Relaxed surfaces of LaNiSn (Pnma)

Miller indices refer to the conventional cell with roughly a = 7.7 Å, b = 4.7 Å, c = 7.6 Å. A slab's termination, or an adsorbate's site, needn't be the most stable one. Unless it was free, the lattice is the bulk crystal's, which may come from another functional.

A (101) slab with H added as an adsorbate (1 H, 16 La, 16 Ni and 16 Sn atoms), relaxed in r2SCAN with the first 26 atoms held:
49
Lattice="9.4938 0 0 0 10.6673 0 0 0 24.6703" pbc="T T F"
La 3.56 8.726 6.758
La 8.307 8.726 6.758
La 1.187 3.156 6.87
La 5.934 3.156 6.87
Sn 3.56 5.381 6.962
Sn 8.307 5.381 6.962
Ni 1.187 0.041 7.562
Ni 5.934 0.041 7.562
Sn 3.56 1.063 7.878
Sn 8.307 1.063 7.878
Ni 1.187 6.124 7.858
Ni 5.934 6.124 7.858
Sn 1.187 8.511 8.868
Sn 5.934 8.511 8.868
Ni 3.56 3.406 8.958
Ni 8.307 3.406 8.958
Ni 3.56 9.523 9.712
Ni 8.307 9.523 9.712
Sn 1.187 4.28 9.878
Sn 5.934 4.28 9.878
La 3.56 6.526 9.981
La 8.307 6.526 9.981
La 1.187 0.856 10.21
La 5.934 0.856 10.21
La 3.56 3.124 11.96
La 8.307 3.124 11.96
La 1.186 8.085 12.187
La 5.934 8.085 12.187
Sn 3.56 10.357 12.281
Sn 8.307 10.35 12.302
Ni 1.2 5.114 12.438
Ni 5.921 5.114 12.438
Ni 1.182 0.572 13.213
Ni 5.938 0.572 13.213
Sn 8.307 6.071 13.256
Sn 3.56 6.128 13.374
Sn 1.155 2.933 14.258
Sn 5.965 2.933 14.258
Ni 3.56 8.542 14.293
Ni 8.307 8.47 14.284
Ni 3.56 3.892 14.6
Ni 8.307 3.972 14.951
Sn 1.174 9.266 15.185
Sn 5.946 9.266 15.185
La 3.56 0.833 15.273
La 8.307 0.861 15.314
La 1.062 5.896 15.483
La 6.058 5.896 15.483
H 8.307 4.901 16.242

A (101) slab with NH2 added as an adsorbate (2 H, 16 La, 1 N, 16 Ni and 16 Sn atoms), relaxed in r2SCAN with the first 26 atoms held:
51
Lattice="9.4938 0 0 0 10.6673 0 0 0 24.6703" pbc="T T F"
La 3.56 8.726 6.758
La 8.307 8.726 6.758
La 1.187 3.156 6.87
La 5.934 3.156 6.87
Sn 3.56 5.381 6.962
Sn 8.307 5.381 6.962
Ni 1.187 0.041 7.562
Ni 5.934 0.041 7.562
Sn 3.56 1.063 7.878
Sn 8.307 1.063 7.878
Ni 1.187 6.124 7.858
Ni 5.934 6.124 7.858
Sn 1.187 8.511 8.868
Sn 5.934 8.511 8.868
Ni 3.56 3.406 8.958
Ni 8.307 3.406 8.958
Ni 3.56 9.523 9.712
Ni 8.307 9.523 9.712
Sn 1.187 4.28 9.878
Sn 5.934 4.28 9.878
La 3.56 6.526 9.981
La 8.307 6.526 9.981
La 1.187 0.856 10.21
La 5.934 0.856 10.21
La 3.56 3.124 11.96
La 8.307 3.124 11.96
La 1.156 8.096 12.204
La 5.964 8.096 12.204
Sn 3.56 10.349 12.275
Sn 8.307 10.374 12.29
Ni 1.163 5.122 12.417
Ni 5.957 5.122 12.417
Ni 1.191 0.599 13.211
Ni 5.93 0.599 13.211
Sn 3.56 6.133 13.21
Sn 8.307 6.107 13.462
Sn 1.169 2.957 14.298
Sn 5.951 2.957 14.298
Ni 3.56 8.512 14.288
Ni 8.307 8.549 14.302
Ni 3.56 3.891 14.478
Ni 8.307 3.879 14.67
Sn 1.189 9.29 15.193
Sn 5.931 9.29 15.193
La 3.56 0.825 15.269
La 8.307 0.837 15.29
La 1.513 5.975 15.601
La 5.608 5.975 15.601
N 3.56 5.938 17.123
H 3.56 5.132 17.749
H 3.56 6.757 17.732

A (101) slab with NH2 added as an adsorbate (2 H, 16 La, 1 N, 16 Ni and 16 Sn atoms), relaxed in r2SCAN with the first 26 atoms held:
51
Lattice="9.4938 0 0 0 10.6673 0 0 0 24.6703" pbc="T T F"
La 3.56 8.726 6.758
La 8.307 8.726 6.758
La 1.187 3.156 6.87
La 5.934 3.156 6.87
Sn 3.56 5.381 6.962
Sn 8.307 5.381 6.962
Ni 1.187 0.041 7.562
Ni 5.934 0.041 7.562
Sn 3.56 1.063 7.878
Sn 8.307 1.063 7.878
Ni 1.187 6.124 7.858
Ni 5.934 6.124 7.858
Sn 1.187 8.511 8.868
Sn 5.934 8.511 8.868
Ni 3.56 3.406 8.958
Ni 8.307 3.406 8.958
Ni 3.56 9.523 9.712
Ni 8.307 9.523 9.712
Sn 1.187 4.28 9.878
Sn 5.934 4.28 9.878
La 3.56 6.526 9.981
La 8.307 6.526 9.981
La 1.187 0.856 10.21
La 5.934 0.856 10.21
La 3.56 3.124 11.96
La 8.307 3.124 11.96
La 1.195 8.091 12.187
La 5.927 8.09 12.187
Sn 3.561 10.355 12.291
Sn 8.308 10.357 12.284
Ni 1.18 5.098 12.445
Ni 5.941 5.098 12.443
Ni 1.193 0.593 13.21
Ni 5.929 0.593 13.21
Sn 3.561 6.076 13.258
Sn 8.308 6.126 13.336
Sn 1.232 2.951 14.279
Sn 5.889 2.951 14.279
Ni 3.56 8.479 14.283
Ni 8.308 8.523 14.292
Ni 8.307 3.912 14.596
Ni 3.558 4.012 15
Sn 1.183 9.271 15.185
Sn 5.939 9.271 15.185
La 3.561 0.824 15.29
La 8.308 0.848 15.266
La 1.263 5.909 15.493
La 5.859 5.909 15.494
N 3.567 5.271 16.635
H 3.557 6.288 16.795
H 3.566 4.83 17.55

A (101) slab (16 La, 16 Ni and 16 Sn atoms), relaxed in r2SCAN with the first 26 atoms held:
48
Lattice="9.4938 0 0 0 10.6673 0 0 0 24.6703" pbc="T T F"
La 3.56 8.726 6.758
La 8.307 8.726 6.758
La 1.187 3.156 6.87
La 5.934 3.156 6.87
Sn 3.56 5.381 6.962
Sn 8.307 5.381 6.962
Ni 1.187 0.041 7.562
Ni 5.934 0.041 7.562
Sn 3.56 1.063 7.878
Sn 8.307 1.063 7.878
Ni 1.187 6.124 7.858
Ni 5.934 6.124 7.858
Sn 1.187 8.511 8.868
Sn 5.934 8.511 8.868
Ni 3.56 3.406 8.958
Ni 8.307 3.406 8.958
Ni 3.56 9.523 9.712
Ni 8.307 9.523 9.712
Sn 1.187 4.28 9.878
Sn 5.934 4.28 9.878
La 3.56 6.526 9.981
La 8.307 6.526 9.981
La 1.187 0.856 10.21
La 5.934 0.856 10.21
La 3.56 3.124 11.96
La 8.307 3.124 11.96
La 1.181 8.117 12.191
La 5.939 8.117 12.191
Sn 3.56 10.364 12.292
Sn 8.307 10.369 12.293
Ni 1.188 5.129 12.46
Ni 5.931 5.129 12.46
Ni 1.189 0.578 13.218
Ni 5.931 0.578 13.218
Sn 3.56 6.137 13.299
Sn 8.307 6.13 13.302
Sn 1.188 2.923 14.295
Sn 5.933 2.923 14.295
Ni 3.561 8.519 14.317
Ni 8.308 8.519 14.317
Ni 3.561 3.942 14.605
Ni 8.308 3.932 14.619
Sn 1.188 9.265 15.212
Sn 5.934 9.265 15.212
La 3.561 0.822 15.295
La 8.307 0.821 15.297
La 1.183 5.928 15.419
La 5.936 5.927 15.418
